Relaxed structures: NiTa2Cl12

A uniaxial stress strained NiTa2Cl12 along [100]. Positive strain is tensile. Indices refer to the conventional cell of the ordered crystal (P-1). The atoms and the rest of the lattice relaxed, so that the only stress is the imposed one.

NiTa2Cl12 (P-1), -1.2% uniaxial strain along [100], spin-polarized, relaxed in r2SCAN+rVV10:
{"group": "P-1", "cell": {"a": 5.943, "b": 6.489, "c": 10.624, "alpha": 74.52, "beta": 89.96, "gamma": 62.9}, "sites": [["Cl", "2i", 0.0257, 0.255, 0.1221], ["Cl", "2i", 0.0391, 0.2632, 0.4367], ["Cl", "2i", 0.0505, 0.2539, 0.8031], ["Cl", "2i", 0.445, 0.7551, 0.7129], ["Cl", "2i", 0.4564, 0.7515, 0.046], ["Cl", "2i", 0.4636, 0.7453, 0.3616], ["Ni", "1a", 0, 0, 0], ["Ta", "2i", 0.264, 0.5085, 0.7446]]}

NiTa2Cl12 (P-1), -1.2% uniaxial strain along [100], spin-polarized, relaxed in rVV10:
{"group": "P-1", "cell": {"a": 5.982, "b": 6.534, "c": 10.662, "alpha": 74.47, "beta": 89.99, "gamma": 62.84}, "sites": [["Cl", "2i", 0.03, 0.2547, 0.1225], ["Cl", "2i", 0.0419, 0.26, 0.4399], ["Cl", "2i", 0.0476, 0.2543, 0.8003], ["Cl", "2i", 0.4446, 0.758, 0.7115], ["Cl", "2i", 0.459, 0.7506, 0.0445], ["Cl", "2i", 0.4618, 0.7468, 0.3628], ["Ni", "1a", 0, 0, 0], ["Ta", "2i", 0.2636, 0.5094, 0.7434]]}

NiTa2Cl12 (P-1), -2.4% uniaxial strain along [100], spin-polarized, relaxed in r2SCAN+rVV10:
{"group": "P-1", "cell": {"a": 5.871, "b": 6.483, "c": 10.663, "alpha": 105.48, "beta": 90.03, "gamma": 116.8}, "sites": [["Cl", "2i", 0.0288, 0.7453, 0.1221], ["Cl", "2i", 0.042, 0.7371, 0.4363], ["Cl", "2i", 0.0494, 0.7468, 0.8031], ["Cl", "2i", 0.4453, 0.2421, 0.7138], ["Cl", "2i", 0.4574, 0.2502, 0.0459], ["Cl", "2i", 0.4619, 0.2575, 0.3609], ["Ni", "1a", 0, 0, 0], ["Ta", "2i", 0.2629, 0.4901, 0.7449]]}

NiTa2Cl12 (P-1), -2.4% uniaxial strain along [100], spin-polarized, relaxed in rVV10:
{"group": "P-1", "cell": {"a": 5.909, "b": 6.526, "c": 10.704, "alpha": 105.55, "beta": 90.04, "gamma": 116.79}, "sites": [["Cl", "2i", 0.0327, 0.7453, 0.1225], ["Cl", "2i", 0.0444, 0.7399, 0.4394], ["Cl", "2i", 0.0469, 0.7466, 0.8004], ["Cl", "2i", 0.4447, 0.2388, 0.7121], ["Cl", "2i", 0.4598, 0.251, 0.0447], ["Cl", "2i", 0.4601, 0.2565, 0.3625], ["Ni", "1a", 0, 0, 0], ["Ta", "2i", 0.2626, 0.489, 0.7434]]}

NiTa2Cl12 (P-1), -3.6% uniaxial strain along [100], spin-polarized, relaxed in r2SCAN+rVV10:
{"group": "P-1", "cell": {"a": 5.799, "b": 6.474, "c": 10.709, "alpha": 105.51, "beta": 90.07, "gamma": 116.44}, "sites": [["Cl", "2i", 0.0318, 0.7457, 0.1222], ["Cl", "2i", 0.045, 0.7378, 0.4359], ["Cl", "2i", 0.049, 0.7479, 0.8033], ["Cl", "2i", 0.4454, 0.2387, 0.7144], ["Cl", "2i", 0.4583, 0.2522, 0.0461], ["Cl", "2i", 0.4607, 0.261, 0.3607], ["Ni", "1a", 0, 0, 0], ["Ta", "2i", 0.2615, 0.4881, 0.7449]]}

NiTa2Cl12 (P-1), -3.6% uniaxial strain along [100], spin-polarized, relaxed in rVV10:
{"group": "P-1", "cell": {"a": 5.837, "b": 6.518, "c": 10.767, "alpha": 105.48, "beta": 90.23, "gamma": 116.42}, "sites": [["Cl", "2i", 0.0352, 0.7447, 0.1225], ["Cl", "2i", 0.0462, 0.7475, 0.8011], ["Cl", "2i", 0.0471, 0.7399, 0.4386], ["Cl", "2i", 0.4439, 0.235, 0.7124], ["Cl", "2i", 0.4591, 0.2604, 0.362], ["Cl", "2i", 0.4609, 0.2523, 0.045], ["Ni", "1a", 0, 0, 0], ["Ta", "2i", 0.2613, 0.4874, 0.7437]]}

NiTa2Cl12 (P-1), -3.6% uniaxial strain along [100], other dimensions held, spin-polarized, relaxed in r2SCAN+rVV10:
{"group": "P-1", "cell": {"a": 5.799, "b": 6.446, "c": 10.585, "alpha": 74.45, "beta": 89.96, "gamma": 63.41}, "sites": [["Cl", "2i", 0.0326, 0.254, 0.1228], ["Cl", "2i", 0.0438, 0.2606, 0.4395], ["Cl", "2i", 0.0476, 0.2526, 0.8011], ["Cl", "2i", 0.4465, 0.7611, 0.7126], ["Cl", "2i", 0.4591, 0.7486, 0.0453], ["Cl", "2i", 0.4592, 0.7421, 0.3627], ["Ni", "1a", 0, 0, 0], ["Ta", "2i", 0.2622, 0.5114, 0.7433]]}

NiTa2Cl12 (P-1), -3.6% uniaxial strain along [100], other dimensions held, spin-polarized, relaxed in rVV10:
{"group": "P-1", "cell": {"a": 5.836, "b": 6.491, "c": 10.624, "alpha": 74.33, "beta": 89.94, "gamma": 63.35}, "sites": [["Cl", "2i", 0.0367, 0.2538, 0.1232], ["Cl", "2i", 0.0451, 0.2529, 0.7985], ["Cl", "2i", 0.0466, 0.2576, 0.4426], ["Cl", "2i", 0.4459, 0.7643, 0.7108], ["Cl", "2i", 0.4573, 0.7433, 0.3641], ["Cl", "2i", 0.4615, 0.7479, 0.044], ["Ni", "1a", 0, 0, 0], ["Ta", "2i", 0.2618, 0.5125, 0.7419]]}
